Relaxed structures: Fm-3m Ir(110) on C2/m As2Te3(100)

8 cells of Ir(110) on 2 of As2Te3(100), with [1-1-4] along [010]; the film is strained by +0.8% and −3.7% in the plane and +1.3% along its normal. The learned potential PET-MAD placed the film on the substrate, for up to three pairs of terminations. DFT then relaxed up to 6 Å on each side of the interface, with the rest of the substrate held and the rest of the film rigid, and the same atoms of each slab alone.

The interface (As32Ir72Te48), relaxed in r2SCAN+rVV10:
152
Lattice="-8.0433 0 0 -4.0217 -10.0225 0 0 0 56" pbc="T T F"
Te -6.034 -4.893 7.576
Te -2.013 -4.893 7.576
As -8.044 -3.519 8.775
As -4.022 -3.519 8.775
Te -8.052 -8.195 8.99
Te -4.03 -8.195 8.99
As -10.063 -6.538 10.116
As -6.042 -6.538 10.116
Te -6.039 -1.243 10.423
Te -2.018 -1.243 10.423
Te -8.046 -4.66 11.14
Te -4.024 -4.66 11.14
As -8.053 -9.417 11.451
As -4.031 -9.417 11.451
Te -10.061 -7.757 12.57
Te -6.039 -7.757 12.57
As -6.033 -2.468 12.746
As -2.011 -2.468 12.746
Te -8.043 -1.063 13.953
Te -4.022 -1.063 13.953
Te -8.043 -5.408 14.945
Te -4.022 -5.408 14.945
As -6.032 -4.003 16.152
As -2.011 -4.003 16.152
Te -10.054 -8.725 16.328
Te -6.032 -8.725 16.328
As -8.043 -7.074 17.437
As -4.022 -7.074 17.437
Te -8.043 -1.841 17.706
Te -4.022 -1.841 17.706
Te -10.054 -5.222 18.494
Te -6.033 -5.222 18.494
As -10.054 -10.011 18.764
As -6.032 -10.011 18.764
Te -8.043 -8.36 19.873
Te -4.022 -8.36 19.873
As -8.043 -3.06 20.049
As -4.022 -3.06 20.049
Te -6.032 -1.655 21.256
Te -2.011 -1.655 21.256
Te -10.054 -6 22.247
Te -6.032 -6 22.247
As -8.043 -4.595 23.455
As -4.022 -4.595 23.455
Te -8.043 -9.317 23.63
Te -4.022 -9.317 23.63
As -10.054 -7.666 24.739
As -6.032 -7.666 24.739
Te -6.032 -2.433 25.009
Te -2.011 -2.433 25.009
Te -8.043 -5.814 25.797
Te -4.022 -5.814 25.797
As -8.043 -0.581 26.067
As -4.022 -0.581 26.067
Te -10.054 -8.952 27.176
Te -6.032 -8.952 27.176
As -6.033 -3.652 27.351
As -2.011 -3.652 27.351
Te -8.043 -2.247 28.559
Te -4.022 -2.247 28.559
Te -8.043 -6.591 29.55
Te -4.022 -6.591 29.55
As -10.045 -5.224 30.637
Te -6.067 -0.017 30.585
Te -5.988 -9.947 30.667
As -6.435 -5.06 31.116
As -4.06 -8.027 31.781
As -8.005 -8.639 31.902
Te -8.062 -3.41 32.579
Te -4.176 -2.669 32.763
As -6.429 -1.345 32.839
Te -10.122 -6.381 32.995
Te -6.073 -6.681 33.148
As -2.75 -0.508 33.139
Te -2.198 -3.06 35.725
Te -8.698 -9.115 35.754
As -3.196 -5.559 35.969
Te -4.681 -9.264 36.077
Te -6.11 -2.786 36.096
As -7.446 -5.916 36.342
Ir -6.99 -9.901 37.525
Ir -4.955 -4.924 37.525
Ir -8.43 -3.687 37.486
Ir -10.494 -8.703 37.555
Ir -5.947 -7.428 37.637
Ir -9.543 -6.172 37.608
Ir -3.918 -2.416 37.591
Ir -7.502 -1.151 37.638
Ir -1.707 -1.8 38.937
Ir -5.2 -0.52 38.94
Ir -4.721 -9.315 39.021
Ir -8.246 -8.074 38.958
Ir -3.719 -6.795 38.955
Ir -7.231 -5.561 38.967
Ir -2.706 -4.299 38.972
Ir -6.217 -3.031 38.995
Ir -6.984 -9.951 40.316
Ir -10.49 -8.675 40.318
Ir -5.985 -7.428 40.336
Ir -9.495 -6.183 40.311
Ir -4.964 -4.923 40.311
Ir -8.49 -3.679 40.308
Ir -3.952 -2.414 40.308
Ir -7.473 -1.17 40.33
Ir -4.713 -9.312 41.692
Ir -8.235 -8.059 41.689
Ir -3.706 -6.805 41.689
Ir -7.232 -5.547 41.703
Ir -2.704 -4.298 41.693
Ir -6.222 -3.047 41.692
Ir -1.7 -1.794 41.687
Ir -5.218 -0.541 41.692
Ir -6.979 -9.937 43.071
Ir -10.498 -8.684 43.071
Ir -5.973 -7.431 43.071
Ir -9.492 -6.178 43.071
Ir -4.968 -4.926 43.071
Ir -8.487 -3.673 43.071
Ir -3.962 -2.42 43.071
Ir -7.481 -1.167 43.071
Ir -4.716 -9.311 44.399
Ir -8.235 -8.058 44.399
Ir -3.711 -6.805 44.399
Ir -7.23 -5.553 44.399
Ir -2.706 -4.3 44.399
Ir -6.225 -3.047 44.399
Ir -1.7 -1.794 44.399
Ir -5.219 -0.541 44.399
Ir -6.976 -9.937 45.791
Ir -10.495 -8.684 45.791
Ir -5.971 -7.432 45.791
Ir -9.49 -6.179 45.791
Ir -4.965 -4.926 45.791
Ir -8.484 -3.673 45.791
Ir -3.96 -2.42 45.791
Ir -7.479 -1.167 45.791
Ir -4.713 -9.312 47.197
Ir -8.232 -8.059 47.197
Ir -3.708 -6.806 47.197
Ir -7.226 -5.553 47.197
Ir -2.702 -4.301 47.197
Ir -6.221 -3.048 47.197
Ir -1.697 -1.795 47.197
Ir -5.216 -0.542 47.197
Ir -6.973 -9.938 48.43
Ir -10.492 -8.685 48.43
Ir -5.967 -7.432 48.43
Ir -9.486 -6.179 48.43
Ir -4.962 -4.926 48.43
Ir -8.481 -3.674 48.43
Ir -3.957 -2.421 48.43
Ir -7.476 -1.168 48.43

The strained slab of Fm-3m Ir(110) alone (Ir72), relaxed in r2SCAN+rVV10:
72
Lattice="-8.0433 0 0 -4.0217 -10.0225 0 0 0 24" pbc="T T F"
Ir -6.977 -9.935 6.626
Ir -10.496 -8.683 6.626
Ir -5.971 -7.43 6.626
Ir -9.49 -6.177 6.626
Ir -4.966 -4.924 6.626
Ir -8.485 -3.671 6.626
Ir -3.96 -2.419 6.626
Ir -7.479 -1.166 6.626
Ir -4.715 -9.309 7.865
Ir -8.234 -8.056 7.864
Ir -3.709 -6.803 7.864
Ir -7.228 -5.55 7.864
Ir -2.704 -4.297 7.864
Ir -6.223 -3.045 7.864
Ir -1.698 -1.792 7.864
Ir -5.217 -0.539 7.864
Ir -6.977 -9.934 9.264
Ir -10.496 -8.682 9.264
Ir -5.972 -7.429 9.264
Ir -9.491 -6.176 9.264
Ir -4.966 -4.923 9.264
Ir -8.485 -3.671 9.264
Ir -3.961 -2.418 9.264
Ir -7.48 -1.165 9.264
Ir -4.715 -9.308 10.636
Ir -8.235 -8.055 10.636
Ir -3.71 -6.802 10.636
Ir -7.229 -5.549 10.636
Ir -2.705 -4.296 10.636
Ir -6.224 -3.043 10.636
Ir -1.699 -1.791 10.636
Ir -5.218 -0.538 10.636
Ir -6.978 -9.934 12.009
Ir -10.497 -8.681 12.009
Ir -5.973 -7.428 12.009
Ir -9.492 -6.175 12.009
Ir -4.968 -4.922 12.009
Ir -8.486 -3.67 12.009
Ir -3.962 -2.417 12.009
Ir -7.481 -1.164 12.009
Ir -4.716 -9.308 13.337
Ir -8.235 -8.055 13.337
Ir -3.711 -6.802 13.337
Ir -7.23 -5.549 13.337
Ir -2.705 -4.296 13.337
Ir -6.224 -3.044 13.337
Ir -1.7 -1.791 13.337
Ir -5.219 -0.538 13.337
Ir -6.976 -9.934 14.73
Ir -10.495 -8.681 14.73
Ir -5.971 -7.428 14.73
Ir -9.49 -6.175 14.73
Ir -4.965 -4.923 14.73
Ir -8.484 -3.67 14.73
Ir -3.96 -2.417 14.73
Ir -7.479 -1.164 14.73
Ir -4.713 -9.309 16.136
Ir -8.232 -8.056 16.136
Ir -3.707 -6.803 16.136
Ir -7.226 -5.55 16.136
Ir -2.702 -4.297 16.136
Ir -6.221 -3.045 16.136
Ir -1.696 -1.792 16.136
Ir -5.215 -0.539 16.136
Ir -6.973 -9.934 17.369
Ir -10.492 -8.681 17.369
Ir -5.967 -7.429 17.369
Ir -9.486 -6.176 17.369
Ir -4.962 -4.923 17.369
Ir -8.481 -3.67 17.369
Ir -3.957 -2.417 17.369
Ir -7.475 -1.165 17.369
